Relaxed structures from a DFT study of Ti at the Σ5 (310)[001] symmetric tilt grain boundary in fcc Cu

They can include metastable forms and reference structures, such as a clean host or a free molecule. Learned potentials proposed many of the starting structures, and made any amorphous part.

A periodic cell (Cu159Ti), relaxed in r2SCAN with the first 24 atoms held:
160
Lattice="7.1513 5.6536 0 -7.1513 5.6536 0 0 0 23.2678" pbc="T T T"
Cu 0.894 0.896 0
Cu -4.469 4.713 0
Cu -0.894 4.713 0
Cu 2.682 4.714 0
Cu -2.682 6.549 0
Cu 0.894 6.549 0
Cu 4.47 6.549 0
Cu -0.894 10.367 0
Cu -2.681 3.13 1.147
Cu 0.894 3.131 1.147
Cu -2.682 8.784 1.147
Cu 0.894 8.784 1.147
Cu -0.894 1.404 1.563
Cu -4.469 7.059 1.563
Cu -0.894 7.058 1.563
Cu 2.682 7.058 1.563
Cu -0.894 1.404 21.704
Cu -4.469 7.059 21.704
Cu -0.894 7.058 21.704
Cu 2.682 7.058 21.704
Cu -2.681 3.13 22.12
Cu 0.894 3.131 22.12
Cu -2.682 8.784 22.12
Cu 0.894 8.784 22.12
Cu -6.252 5.359 2.093
Cu -2.678 5.359 2.098
Cu 0.891 5.359 2.098
Cu 4.466 5.358 2.095
Cu -4.468 3.7 2.702
Cu -0.893 3.698 2.702
Cu 2.681 3.7 2.702
Cu -0.893 9.356 2.698
Cu 0.896 1.961 3.286
Cu -2.679 7.615 3.287
Cu 0.892 7.615 3.286
Cu 4.468 7.615 3.286
Cu -4.462 5.939 3.823
Cu -0.893 5.936 3.829
Cu 2.677 5.94 3.821
Cu 6.259 5.941 3.807
Cu -2.677 4.245 4.386
Cu 0.892 4.246 4.388
Cu 4.469 4.252 4.381
Cu 0.897 9.907 4.38
Cu -0.891 2.549 4.968
Cu 2.687 2.549 4.966
Cu -0.891 8.207 4.962
Cu 2.681 8.204 4.965
Cu 0.896 0.853 5.518
Cu -2.675 6.504 5.535
Cu 0.891 6.505 5.534
Cu 4.471 6.507 5.518
Cu -4.46 4.818 6.081
Cu -0.89 4.807 6.094
Cu 2.677 4.819 6.08
Cu -0.891 10.484 6.063
Cu -2.679 8.784 6.64
Cu 0.896 8.785 6.639
Cu -2.683 3.112 6.659
Cu 0.902 3.111 6.66
Cu -0.89 1.42 7.23
Cu -4.464 7.072 7.224
Cu -0.89 7.071 7.229
Cu 2.683 7.074 7.223
Cu -6.239 5.407 7.773
Cu -2.677 5.369 7.798
Cu 0.896 5.369 7.8
Cu 4.457 5.409 7.772
Cu -4.468 3.714 8.335
Cu -0.889 3.673 8.338
Cu 2.689 3.713 8.334
Cu -0.891 9.389 8.309
Cu 0.925 1.967 8.947
Cu -2.653 7.635 8.886
Cu 0.875 7.638 8.886
Cu 4.445 7.625 8.946
Cu -0.886 5.926 9.508
Cu -4.415 5.978 9.535
Cu 2.635 5.979 9.536
Cu 6.26 5.981 9.498
Cu 4.469 4.338 10.016
Cu 0.9 9.992 10.02
Cu -2.689 4.244 10.088
Cu 0.912 4.238 10.089
Cu -0.891 2.534 10.488
Cu 2.774 2.545 10.486
Cu 2.599 8.201 10.485
Ti -0.892 8.222 10.608
Cu 0.942 0.995 11.592
Cu -4.508 4.745 11.639
Cu 2.731 4.743 11.639
Cu -0.888 4.778 11.634
Cu 4.426 6.65 11.599
Cu -0.894 10.553 11.646
Cu -2.724 6.548 11.721
Cu 0.946 6.55 11.721
Cu -0.887 2.5 12.78
Cu 2.695 2.505 12.788
Cu 2.676 8.163 12.787
Cu -0.889 8.122 12.931
Cu -2.69 4.224 13.191
Cu 0.914 4.224 13.19
Cu 4.513 4.213 13.202
Cu 0.86 9.868 13.198
Cu -4.493 5.919 13.749
Cu 2.712 5.921 13.746
Cu -0.889 5.897 13.765
Cu 6.261 5.945 13.793
Cu 0.904 1.944 14.349
Cu 4.47 7.598 14.347
Cu -2.71 7.576 14.38
Cu 0.931 7.577 14.381
Cu -4.471 3.68 14.933
Cu -0.889 3.673 14.928
Cu 2.691 3.68 14.933
Cu -0.89 9.352 14.988
Cu -2.684 5.346 15.474
Cu 0.906 5.346 15.474
Cu -6.25 5.358 15.484
Cu 4.47 5.359 15.483
Cu -0.89 1.402 16.047
Cu -4.475 7.046 16.048
Cu -0.89 7.048 16.033
Cu 2.696 7.046 16.048
Cu -2.678 3.095 16.617
Cu 0.898 3.095 16.617
Cu -2.683 8.749 16.623
Cu 0.902 8.75 16.624
Cu -4.465 4.795 17.189
Cu -0.892 4.797 17.18
Cu 2.682 4.793 17.188
Cu -0.893 10.46 17.204
Cu 0.896 0.833 17.743
Cu -2.679 6.484 17.736
Cu 0.896 6.484 17.736
Cu 4.472 6.486 17.744
Cu -0.892 2.535 18.306
Cu 2.683 2.532 18.307
Cu -0.893 8.187 18.304
Cu 2.683 8.186 18.308
Cu -2.679 4.233 18.882
Cu 0.894 4.233 18.883
Cu 4.47 4.233 18.886
Cu 0.896 9.886 18.887
Cu -4.468 5.926 19.447
Cu -0.893 5.927 19.442
Cu 2.683 5.926 19.446
Cu 6.26 5.929 19.452
Cu 0.895 1.952 19.982
Cu -2.681 7.603 19.982
Cu 0.894 7.603 19.982
Cu 4.471 7.606 19.982
Cu -4.468 3.693 20.568
Cu -0.894 3.695 20.567
Cu 2.681 3.693 20.567
Cu -0.894 9.347 20.569
Cu -6.256 5.356 21.172
Cu -2.68 5.355 21.17
Cu 0.893 5.356 21.169
Cu 4.47 5.355 21.171

A periodic cell (Cu159Ti), relaxed in r2SCAN with the first 24 atoms held:
160
Lattice="7.1513 5.6536 0 -7.1513 5.6536 0 0 0 23.2678" pbc="T T T"
Cu 0.894 0.896 0
Cu -4.469 4.713 0
Cu -0.894 4.713 0
Cu 2.682 4.714 0
Cu -2.682 6.549 0
Cu 0.894 6.549 0
Cu 4.47 6.549 0
Cu -0.894 10.367 0
Cu -2.681 3.13 1.147
Cu 0.894 3.131 1.147
Cu -2.682 8.784 1.147
Cu 0.894 8.784 1.147
Cu -0.894 1.404 1.563
Cu -4.469 7.059 1.563
Cu -0.894 7.058 1.563
Cu 2.682 7.058 1.563
Cu -0.894 1.404 21.704
Cu -4.469 7.059 21.704
Cu -0.894 7.058 21.704
Cu 2.682 7.058 21.704
Cu -2.681 3.13 22.12
Cu 0.894 3.131 22.12
Cu -2.682 8.784 22.12
Cu 0.894 8.784 22.12
Cu -6.256 5.356 2.093
Cu -2.682 5.358 2.096
Cu 0.895 5.358 2.097
Cu 4.47 5.356 2.094
Cu -4.468 3.698 2.7
Cu -0.893 3.701 2.693
Cu 2.682 3.698 2.701
Cu -0.894 9.35 2.702
Cu 0.898 1.955 3.28
Cu -2.679 7.612 3.287
Cu 0.892 7.611 3.287
Cu 4.467 7.609 3.28
Cu -4.465 5.934 3.82
Cu -0.893 5.933 3.823
Cu 2.68 5.934 3.82
Cu 6.259 5.934 3.818
Cu -2.679 4.241 4.382
Cu 0.893 4.241 4.383
Cu 4.471 4.245 4.382
Cu 0.895 9.899 4.38
Cu -0.892 2.546 4.941
Cu 2.688 2.544 4.961
Cu -0.893 8.198 4.966
Cu 2.68 8.198 4.959
Cu 0.9 0.849 5.518
Cu -2.675 6.495 5.529
Cu 0.89 6.496 5.53
Cu 4.466 6.502 5.518
Cu -4.461 4.81 6.077
Cu -0.891 4.805 6.089
Cu 2.677 4.809 6.078
Cu -0.89 10.469 6.077
Cu -2.675 3.107 6.642
Cu 0.891 3.107 6.642
Cu -2.679 8.767 6.647
Cu 0.894 8.768 6.644
Cu -0.891 1.429 7.195
Cu -4.459 7.065 7.225
Cu -0.891 7.059 7.231
Cu 2.676 7.068 7.223
Cu -6.241 5.388 7.763
Cu -2.674 5.367 7.8
Cu 0.894 5.367 7.802
Cu 4.457 5.389 7.76
Cu -4.451 3.696 8.312
Cu -0.889 3.681 8.344
Cu 2.666 3.691 8.312
Cu -0.889 9.354 8.329
Cu 0.915 1.964 8.919
Cu -2.67 7.603 8.905
Cu 0.888 7.607 8.902
Cu 4.453 7.621 8.918
Cu 6.257 5.972 9.434
Cu -0.888 5.92 9.525
Cu -4.447 5.959 9.525
Cu 2.666 5.96 9.526
Cu 4.456 4.262 9.979
Cu 0.91 9.929 9.996
Cu -2.688 4.241 10.083
Cu 0.91 4.239 10.089
Cu -0.889 2.485 10.486
Cu 2.728 2.542 10.479
Cu -0.887 8.161 10.476
Cu 2.634 8.202 10.476
Cu 0.979 1.005 11.623
Cu -0.892 4.732 11.633
Cu -4.508 4.767 11.634
Cu 2.748 4.765 11.634
Cu -2.67 6.579 11.631
Cu 0.893 6.572 11.632
Cu 4.384 6.682 11.599
Ti -0.911 10.489 11.644
Cu -0.89 2.471 12.779
Cu 2.725 2.536 12.789
Cu -0.892 8.153 12.789
Cu 2.65 8.19 12.786
Cu -2.685 4.235 13.184
Cu 0.91 4.234 13.175
Cu 4.452 4.253 13.295
Cu 0.914 9.916 13.269
Cu -0.886 5.913 13.742
Cu -4.451 5.953 13.744
Cu 2.668 5.953 13.743
Cu 6.261 5.966 13.85
Cu 0.916 1.96 14.351
Cu -2.67 7.593 14.361
Cu 0.894 7.601 14.36
Cu 4.458 7.615 14.352
Cu -0.888 3.674 14.922
Cu -0.888 9.346 14.936
Cu -4.448 3.687 14.952
Cu 2.663 3.685 14.959
Cu -6.237 5.38 15.506
Cu -2.674 5.361 15.466
Cu 0.895 5.362 15.465
Cu 4.456 5.383 15.509
Cu -4.457 7.06 16.044
Cu -0.889 7.055 16.034
Cu 2.677 7.062 16.044
Cu -0.889 1.426 16.079
Cu -2.673 3.104 16.626
Cu 0.891 3.103 16.628
Cu -2.677 8.762 16.62
Cu 0.895 8.764 16.62
Cu -4.46 4.805 17.191
Cu -0.891 4.801 17.179
Cu 2.677 4.806 17.192
Cu -0.892 10.463 17.189
Cu 0.902 0.844 17.749
Cu -2.673 6.493 17.736
Cu 0.893 6.494 17.737
Cu 4.468 6.498 17.75
Cu -0.893 2.545 18.329
Cu 2.688 2.541 18.308
Cu -0.892 8.195 18.299
Cu 2.681 8.194 18.308
Cu -2.678 4.24 18.885
Cu 0.893 4.24 18.885
Cu 4.471 4.241 18.886
Cu 0.896 9.895 18.885
Cu -4.465 5.932 19.447
Cu -0.892 5.932 19.444
Cu 2.68 5.932 19.448
Cu 6.259 5.931 19.449
Cu 0.898 1.955 19.987
Cu -2.677 7.609 19.98
Cu 0.892 7.609 19.981
Cu 4.468 7.608 19.987
Cu -4.469 3.696 20.567
Cu -0.893 3.702 20.575
Cu 2.681 3.697 20.569
Cu -0.894 9.348 20.565
Cu -6.256 5.356 21.172
Cu -2.681 5.359 21.171
Cu 0.896 5.359 21.171
Cu 4.471 5.357 21.172

A slab (Cu159Ti), relaxed in r2SCAN with the first 24 atoms held:
160
Lattice="7.1513 5.6536 0 -7.1513 5.6536 0 0 0 35.08" pbc="T T F"
Cu -0.896 1.426 16.55
Cu -4.472 7.081 16.55
Cu -0.896 7.08 16.55
Cu 2.679 7.08 16.55
Cu -2.684 3.153 16.962
Cu 0.891 3.153 16.962
Cu -2.684 8.807 16.962
Cu 0.891 8.807 16.962
Cu 0.891 0.918 18.105
Cu -4.472 4.739 18.09
Cu -0.896 4.739 18.09
Cu 2.679 4.74 18.09
Cu -2.684 6.572 18.105
Cu 0.891 6.572 18.105
Cu 4.467 6.572 18.105
Cu -0.896 10.393 18.09
Cu -2.684 3.146 19.253
Cu 0.891 3.147 19.253
Cu -2.684 8.8 19.253
Cu 0.891 8.8 19.253
Cu -0.896 1.416 19.671
Cu -4.472 7.071 19.671
Cu -0.896 7.07 19.671
Cu 2.679 7.07 19.671
Cu -4.466 4.874 6.496
Cu -0.89 4.873 6.496
Cu 2.687 4.874 6.496
Cu -0.889 10.528 6.497
Cu 0.899 0.874 7
Cu -2.677 6.527 7
Cu 0.899 6.527 7
Cu 4.474 6.527 7
Cu -0.889 2.56 7.477
Cu 2.686 2.561 7.477
Cu -0.889 8.214 7.476
Cu 2.686 8.214 7.476
Cu -2.677 4.226 8.011
Cu 0.898 4.226 8.011
Cu 4.474 4.227 8.011
Cu 0.899 9.881 8.012
Cu -4.466 5.981 8.636
Cu -0.89 5.981 8.634
Cu 2.685 5.981 8.636
Cu 6.261 5.981 8.635
Cu 0.898 2.028 9.193
Cu -2.678 7.682 9.192
Cu 0.897 7.681 9.192
Cu 4.472 7.682 9.194
Cu -4.467 3.71 9.75
Cu -0.891 3.71 9.75
Cu 2.684 3.71 9.75
Cu -0.891 9.363 9.749
Cu -6.255 5.393 10.312
Cu -2.679 5.393 10.311
Cu 0.896 5.393 10.311
Cu 4.472 5.392 10.312
Cu -0.891 1.437 10.883
Cu -4.466 7.09 10.884
Cu -0.891 7.089 10.883
Cu 2.683 7.09 10.884
Cu -2.68 3.133 11.454
Cu 0.896 3.133 11.454
Cu -2.68 8.786 11.453
Cu 0.896 8.786 11.453
Cu -4.468 4.827 12.017
Cu -0.892 4.827 12.018
Cu 2.684 4.827 12.017
Cu -0.892 10.481 12.015
Cu 0.896 0.864 12.577
Cu -2.68 6.516 12.578
Cu 0.895 6.516 12.578
Cu 4.47 6.517 12.577
Cu -0.893 2.562 13.144
Cu 2.683 2.563 13.145
Cu -0.893 8.217 13.144
Cu 2.682 8.217 13.145
Cu -2.683 4.262 13.72
Cu 0.894 4.262 13.719
Cu 4.469 4.262 13.718
Cu 0.893 9.916 13.717
Cu -4.472 5.955 14.284
Cu -0.895 5.955 14.284
Cu 2.681 5.955 14.284
Cu 6.256 5.955 14.283
Cu 0.893 1.978 14.823
Cu -2.684 7.631 14.823
Cu 0.893 7.631 14.823
Cu 4.467 7.631 14.823
Cu -4.473 3.718 15.404
Cu -0.896 3.717 15.401
Cu 2.68 3.718 15.405
Cu -0.896 9.371 15.404
Cu -6.26 5.38 16.005
Cu -2.684 5.379 16.006
Cu 0.892 5.379 16.006
Cu 4.469 5.379 16.006
Cu -6.258 5.372 20.203
Cu -2.684 5.374 20.201
Cu 0.89 5.374 20.202
Cu 4.464 5.372 20.203
Cu -4.471 3.712 20.802
Cu -0.896 3.713 20.806
Cu 2.678 3.711 20.803
Cu -0.896 9.364 20.804
Cu 0.886 1.968 21.39
Cu -2.681 7.624 21.396
Cu 0.889 7.625 21.397
Cu 4.473 7.622 21.39
Cu -4.471 5.945 21.933
Cu -0.895 5.944 21.94
Cu 2.68 5.945 21.933
Cu 6.255 5.948 21.919
Cu -2.683 4.256 22.492
Cu 0.895 4.255 22.492
Cu 4.465 4.256 22.488
Cu 0.896 9.911 22.487
Cu -0.895 2.55 23.07
Cu 2.669 2.555 23.056
Cu -0.894 8.216 23.084
Cu 2.694 8.21 23.055
Cu 0.898 0.866 23.644
Cu -2.688 6.506 23.64
Cu 0.9 6.508 23.641
Cu 4.465 6.52 23.644
Cu -4.472 4.824 24.204
Cu -0.894 4.801 24.197
Cu 2.681 4.825 24.202
Cu -0.894 10.498 24.176
Cu -2.687 3.131 24.774
Cu 0.897 3.13 24.774
Cu -2.7 8.779 24.752
Cu 0.91 8.779 24.752
Cu -4.464 7.114 25.342
Cu -0.893 7.063 25.33
Cu 2.675 7.114 25.342
Cu -0.895 1.437 25.357
Cu -6.242 5.437 25.913
Cu -2.698 5.413 25.9
Cu 0.907 5.412 25.901
Cu 4.452 5.436 25.912
Cu -4.495 3.72 26.469
Cu -0.894 3.73 26.453
Cu 2.707 3.718 26.469
Ti -0.893 9.355 26.503
Cu 0.881 1.983 27.086
Cu -2.708 7.59 27.117
Cu 0.923 7.59 27.118
Cu 4.482 7.638 27.084
Cu -4.501 5.95 27.623
Cu 2.713 5.948 27.625
Cu -0.893 5.968 27.609
Cu 6.254 5.986 27.682
Cu -2.695 4.286 28.087
Cu 0.908 4.284 28.087
Cu 4.461 4.269 28.186
Cu 0.902 9.926 28.187
Cu 2.653 2.603 28.61
Cu -0.896 2.681 28.619
Cu 2.712 8.258 28.611
Cu -0.893 8.261 28.686

A slab (Cu159Ti), relaxed in r2SCAN with the first 24 atoms held:
160
Lattice="7.1513 5.6536 0 -7.1513 5.6536 0 0 0 35.08" pbc="T T F"
Cu -0.896 1.426 16.55
Cu -4.472 7.081 16.55
Cu -0.896 7.08 16.55
Cu 2.679 7.08 16.55
Cu -2.684 3.153 16.962
Cu 0.891 3.153 16.962
Cu -2.684 8.807 16.962
Cu 0.891 8.807 16.962
Cu 0.891 0.918 18.105
Cu -4.472 4.739 18.09
Cu -0.896 4.739 18.09
Cu 2.679 4.74 18.09
Cu -2.684 6.572 18.105
Cu 0.891 6.572 18.105
Cu 4.467 6.572 18.105
Cu -0.896 10.393 18.09
Cu -2.684 3.146 19.253
Cu 0.891 3.147 19.253
Cu -2.684 8.8 19.253
Cu 0.891 8.8 19.253
Cu -0.896 1.416 19.671
Cu -4.472 7.071 19.671
Cu -0.896 7.07 19.671
Cu 2.679 7.07 19.671
Cu -4.465 4.875 6.498
Cu -0.89 4.874 6.498
Cu 2.686 4.874 6.498
Cu -0.889 10.528 6.498
Cu 0.899 0.874 7.001
Cu -2.677 6.527 7.001
Cu 0.898 6.527 7.001
Cu 4.474 6.527 7.001
Cu -0.89 2.561 7.478
Cu 2.686 2.561 7.478
Cu -0.89 8.214 7.478
Cu 2.686 8.214 7.478
Cu -2.678 4.227 8.013
Cu 0.898 4.227 8.013
Cu 4.474 4.227 8.013
Cu 0.898 9.881 8.013
Cu -4.466 5.982 8.636
Cu -0.89 5.982 8.636
Cu 2.685 5.982 8.637
Cu 6.261 5.982 8.636
Cu 0.897 2.028 9.193
Cu -2.679 7.682 9.194
Cu 0.897 7.682 9.193
Cu 4.473 7.682 9.194
Cu -4.467 3.71 9.75
Cu -0.892 3.71 9.75
Cu 2.684 3.71 9.751
Cu -0.892 9.364 9.751
Cu -6.255 5.393 10.313
Cu -2.68 5.393 10.312
Cu 0.896 5.393 10.313
Cu 4.472 5.393 10.313
Cu -0.892 1.437 10.885
Cu -4.468 7.09 10.885
Cu -0.892 7.09 10.884
Cu 2.684 7.09 10.884
Cu -2.68 3.132 11.454
Cu 0.895 3.132 11.454
Cu -2.68 8.787 11.454
Cu 0.895 8.786 11.453
Cu -4.468 4.827 12.017
Cu -0.893 4.827 12.017
Cu 2.683 4.828 12.018
Cu -0.892 10.481 12.018
Cu 0.895 0.863 12.579
Cu -2.681 6.517 12.578
Cu 0.894 6.516 12.579
Cu 4.47 6.517 12.579
Cu -0.894 2.563 13.146
Cu 2.682 2.563 13.145
Cu -0.893 8.217 13.145
Cu 2.682 8.216 13.146
Cu -2.683 4.262 13.718
Cu 0.893 4.261 13.718
Cu 4.469 4.262 13.719
Cu 0.894 9.915 13.718
Cu -4.471 5.955 14.284
Cu -0.896 5.954 14.284
Cu 2.679 5.955 14.286
Cu 6.256 5.954 14.286
Cu 0.892 1.978 14.824
Cu -2.684 7.631 14.825
Cu 0.891 7.631 14.824
Cu 4.468 7.631 14.825
Cu -4.472 3.718 15.404
Cu -0.897 3.718 15.405
Cu 2.679 3.718 15.404
Cu -0.896 9.371 15.404
Cu -6.259 5.379 16.005
Cu -2.683 5.379 16.007
Cu 0.891 5.379 16.005
Cu 4.467 5.379 16.005
Cu -6.262 5.372 20.202
Cu -2.684 5.375 20.205
Cu 0.892 5.371 20.203
Cu 4.468 5.37 20.203
Cu -4.467 3.714 20.798
Cu -0.901 3.713 20.797
Cu 2.682 3.711 20.808
Cu -0.899 9.363 20.81
Cu 0.894 1.969 21.392
Cu -2.683 7.62 21.398
Cu 0.89 7.623 21.392
Cu 4.467 7.628 21.379
Cu -4.472 5.944 21.937
Cu -0.892 5.943 21.937
Cu 2.679 5.947 21.929
Cu 6.258 5.948 21.929
Cu -2.683 4.249 22.494
Cu 0.884 4.249 22.48
Cu 4.469 4.251 22.506
Cu 0.904 9.904 22.48
Cu -0.889 2.571 23.067
Cu 2.68 2.551 23.074
Cu -0.892 8.205 23.075
Cu 2.676 8.224 23.067
Cu 0.892 0.861 23.641
Cu -2.681 6.494 23.64
Cu 0.894 6.514 23.641
Cu 4.468 6.532 23.614
Cu -4.475 4.825 24.211
Cu -0.888 4.824 24.21
Cu 2.672 4.824 24.186
Cu -0.885 10.477 24.185
Cu -2.682 3.122 24.782
Cu 0.909 3.143 24.77
Cu -2.682 8.747 24.777
Cu 0.879 8.796 24.77
Cu -0.872 1.475 25.337
Cu 2.66 7.128 25.336
Cu -4.483 7.088 25.351
Cu -0.881 7.087 25.351
Cu -6.288 5.414 25.915
Cu -2.682 5.419 25.904
Cu 0.923 5.412 25.915
Ti 4.472 5.421 25.952
Cu -4.471 3.731 26.46
Cu -0.892 3.731 26.462
Cu 2.665 3.687 26.484
Cu -0.873 9.34 26.485
Cu 0.859 1.953 27.087
Cu -2.679 7.606 27.1
Cu 0.932 7.605 27.086
Cu 4.47 7.669 27.126
Cu -4.494 5.947 27.62
Cu -0.868 5.945 27.621
Cu 2.689 5.956 27.707
Cu 6.252 5.958 27.708
Cu 0.901 4.25 28.11
Cu -2.682 4.326 28.121
Cu 0.891 9.904 28.11
Cu 4.471 4.217 28.189
Cu 2.647 2.556 28.607
Cu -0.895 2.656 28.619
Cu -0.855 8.209 28.607
Cu 2.684 8.308 28.618

A slab (Cu159Ti), relaxed in r2SCAN with the first 24 atoms held:
160
Lattice="7.1513 5.6536 0 -7.1513 5.6536 0 0 0 35.08" pbc="T T F"
Cu -0.896 1.426 16.55
Cu -4.472 7.081 16.55
Cu -0.896 7.08 16.55
Cu 2.679 7.08 16.55
Cu -2.684 3.153 16.962
Cu 0.891 3.153 16.962
Cu -2.684 8.807 16.962
Cu 0.891 8.807 16.962
Cu 0.891 0.918 18.105
Cu -4.472 4.739 18.09
Cu -0.896 4.739 18.09
Cu 2.679 4.74 18.09
Cu -2.684 6.572 18.105
Cu 0.891 6.572 18.105
Cu 4.467 6.572 18.105
Cu -0.896 10.393 18.09
Cu -2.684 3.146 19.253
Cu 0.891 3.147 19.253
Cu -2.684 8.8 19.253
Cu 0.891 8.8 19.253
Cu -0.896 1.416 19.671
Cu -4.472 7.071 19.671
Cu -0.896 7.07 19.671
Cu 2.679 7.07 19.671
Cu -4.465 4.873 6.497
Cu -0.889 4.873 6.497
Cu 2.686 4.873 6.496
Cu -0.889 10.527 6.496
Cu 0.899 0.873 7
Cu -2.677 6.526 7.001
Cu 0.899 6.526 7
Cu 4.474 6.526 7
Cu -0.889 2.559 7.477
Cu 2.686 2.559 7.477
Cu -0.889 8.213 7.477
Cu 2.686 8.213 7.477
Cu -2.677 4.226 8.012
Cu 0.899 4.226 8.011
Cu 4.474 4.226 8.012
Cu 0.898 9.88 8.011
Cu -4.466 5.981 8.636
Cu -0.89 5.98 8.636
Cu 2.686 5.981 8.635
Cu 6.261 5.981 8.635
Cu 0.897 2.027 9.193
Cu -2.679 7.681 9.194
Cu 0.897 7.681 9.193
Cu 4.473 7.681 9.192
Cu -4.468 3.709 9.75
Cu 2.684 3.709 9.75
Cu -0.891 9.363 9.75
Cu -0.891 3.709 9.75
Cu -6.255 5.392 10.312
Cu -2.679 5.392 10.312
Cu 0.896 5.392 10.311
Cu 4.472 5.392 10.312
Cu -0.892 1.435 10.884
Cu -4.467 7.089 10.884
Cu -0.892 7.089 10.884
Cu 2.685 7.089 10.884
Cu -2.68 3.132 11.453
Cu 0.896 3.132 11.454
Cu -2.68 8.787 11.454
Cu 0.895 8.785 11.454
Cu -4.468 4.827 12.017
Cu -0.892 4.827 12.017
Cu 2.684 4.826 12.018
Cu -0.892 10.48 12.018
Cu 0.895 0.862 12.578
Cu -2.681 6.516 12.578
Cu 0.895 6.515 12.578
Cu 4.471 6.515 12.579
Cu -0.893 2.562 13.144
Cu 2.683 2.561 13.146
Cu -0.893 8.215 13.145
Cu 2.682 8.216 13.144
Cu -2.683 4.261 13.717
Cu 0.893 4.261 13.718
Cu 4.469 4.261 13.72
Cu 0.893 9.914 13.718
Cu -4.471 5.954 14.285
Cu -0.895 5.953 14.285
Cu 2.68 5.954 14.286
Cu 6.256 5.954 14.285
Cu 0.892 1.977 14.824
Cu -2.683 7.63 14.825
Cu 0.892 7.63 14.824
Cu 4.468 7.631 14.824
Cu -4.472 3.716 15.403
Cu -0.897 3.716 15.403
Cu 2.679 3.717 15.404
Cu -0.895 9.371 15.403
Cu -6.258 5.379 16.006
Cu -2.684 5.378 16.006
Cu 0.891 5.378 16.006
Cu 4.468 5.378 16.007
Cu -6.26 5.372 20.2
Cu -2.685 5.372 20.202
Cu 0.891 5.372 20.2
Cu 4.467 5.371 20.189
Cu -4.472 3.713 20.804
Cu -0.897 3.713 20.804
Cu 2.678 3.71 20.803
Cu -0.895 9.364 20.803
Cu 0.891 1.968 21.393
Cu -2.683 7.619 21.391
Cu 0.894 7.622 21.393
Cu 4.468 7.625 21.396
Cu -4.47 5.945 21.934
Cu -0.895 5.945 21.934
Cu 2.689 5.943 21.925
Cu 6.248 5.943 21.926
Cu -2.682 4.256 22.495
Cu 0.896 4.255 22.489
Cu 4.469 4.251 22.478
Cu 0.891 9.908 22.49
Cu -0.892 2.56 23.071
Cu 2.679 2.56 23.065
Cu -0.893 8.213 23.066
Cu 2.681 8.213 23.07
Cu 0.879 0.853 23.625
Cu -2.682 6.516 23.646
Cu 0.909 6.507 23.625
Cu 4.469 6.5 23.639
Cu -4.479 4.815 24.196
Cu -0.886 4.818 24.196
Cu 2.686 4.823 24.196
Cu -0.898 10.476 24.196
Cu -2.681 3.106 24.76
Cu 0.896 3.128 24.771
Cu -2.682 8.792 24.771
Cu 0.89 8.78 24.772
Cu -0.895 1.44 25.337
Cu -4.484 7.091 25.32
Cu -0.881 7.092 25.321
Cu 2.683 7.095 25.338
Cu -6.261 5.419 25.887
Cu -2.682 5.376 25.873
Cu 0.897 5.421 25.888
Cu 4.468 5.405 25.924
Cu -4.479 3.714 26.448
Cu -0.885 3.713 26.449
Cu 2.672 3.729 26.47
Cu -0.884 9.384 26.471
Cu 0.902 1.966 27.09
Ti -2.68 7.595 27.133
Cu 0.886 7.622 27.089
Cu 4.47 7.633 27.07
Cu -4.537 5.923 27.644
Cu -0.824 5.921 27.647
Cu 2.681 5.968 27.616
Cu 6.257 5.968 27.615
Cu -2.682 4.329 28.088
Cu 0.919 4.256 28.093
Cu 0.87 9.912 28.093
Cu 4.47 4.275 28.174
Cu -0.908 2.635 28.593
Cu 2.694 8.289 28.592
Cu 2.646 2.591 28.692
Cu -0.856 8.245 28.694
